Relaxed structures: Ag(111) on Ti-ended PbTiO3(100) (tetragonal perovskite structure)

The metal film is strained to fit the substrate, and the learned potential PET-MAD placed it. DFT then relaxed the substrate's upper half and the film's two nearest planes, with the rest of the film rigid.

The substrate's slab alone (36 O, 12 Pb and 12 Ti atoms), relaxed in r2SCAN+rVV10:
60
Lattice="0 8.43 0 -7.7487 -4.215 0 0 0 30.4536" pbc="T T F"
O -5.811 -1.596 5.501
Pb -3.878 -0.216 5.5
O -5.811 2.619 5.501
O -1.937 2.619 5.501
Pb -3.878 3.999 5.5
Pb -0.003 3.999 5.5
O -1.937 6.834 5.501
Pb -0.003 8.214 5.5
Ti -5.812 -1.983 7.343
O -5.81 0.454 7.339
O -1.935 0.454 7.339
Ti -5.812 2.232 7.343
Ti -1.937 2.232 7.343
O -5.81 4.669 7.339
O -1.935 4.669 7.339
Ti -1.937 6.447 7.343
O -3.874 -1.585 7.377
O -3.874 2.63 7.377
O 0 2.63 7.377
O 0 6.845 7.377
O -5.812 -1.606 9.332
Pb -3.874 -0.023 9.332
O -5.812 2.609 9.332
O -1.937 2.609 9.332
Pb -3.874 4.192 9.332
Pb 0 4.192 9.332
O -1.937 6.824 9.332
Pb 0 8.407 9.332
Ti -5.811 -1.957 11.228
Ti -5.811 2.258 11.228
Ti -1.937 2.258 11.228
Ti -1.937 6.473 11.228
O -3.874 -1.597 11.263
O -5.811 0.498 11.259
O -1.937 0.498 11.259
O -3.874 2.618 11.263
O 0 2.618 11.263
O -5.811 4.713 11.259
O -1.937 4.713 11.259
O 0 6.833 11.263
O -5.811 -1.627 13.215
O -5.811 2.588 13.215
O -1.937 2.588 13.215
O -1.937 6.803 13.215
Pb -3.874 0.067 13.357
Pb 0 0.067 13.357
Pb -3.874 4.282 13.357
Pb 0 4.282 13.357
Ti -5.811 -1.933 15.017
Ti -5.811 2.282 15.017
Ti -1.937 2.282 15.017
Ti -1.937 6.497 15.017
O -5.811 0.526 15.07
O -1.937 0.527 15.07
O -5.811 4.742 15.07
O -1.937 4.742 15.07
O -3.874 -1.616 15.217
O -3.874 2.599 15.217
O 0 2.599 15.217
O 0 6.814 15.217

The strained film alone (36 Ag atoms), relaxed in r2SCAN+rVV10:
36
Lattice="0 8.43 0 -7.7487 -4.215 0 0 0 30.4536" pbc="T T F"
Ag -6.306 -1.47 17.605
Ag -3.723 -0.065 17.605
Ag -6.306 1.34 17.605
Ag -1.14 1.34 17.605
Ag -3.723 2.745 17.605
Ag -6.306 4.15 17.605
Ag -1.14 4.15 17.605
Ag -3.723 5.555 17.605
Ag -1.14 6.96 17.605
Ag -7.24 -2.872 19.929
Ag -4.657 -1.467 19.929
Ag -7.24 -0.062 19.929
Ag -2.074 -0.062 19.929
Ag -4.657 1.343 19.929
Ag -7.24 2.748 19.929
Ag -2.074 2.748 19.929
Ag -4.657 4.153 19.929
Ag -2.074 5.558 19.929
Ag -5.597 -2.861 22.243
Ag -3.014 -1.456 22.243
Ag -5.597 -0.051 22.243
Ag -0.431 -0.051 22.243
Ag -3.014 1.354 22.243
Ag -5.597 2.759 22.243
Ag -0.431 2.759 22.243
Ag -3.014 4.164 22.243
Ag -0.431 5.569 22.243
Ag -6.458 -1.456 24.596
Ag -3.875 -0.051 24.596
Ag -6.458 1.354 24.596
Ag -1.292 1.354 24.596
Ag -3.875 2.759 24.596
Ag -6.458 4.164 24.596
Ag -1.292 4.164 24.596
Ag -3.875 5.569 24.596
Ag -1.292 6.974 24.596
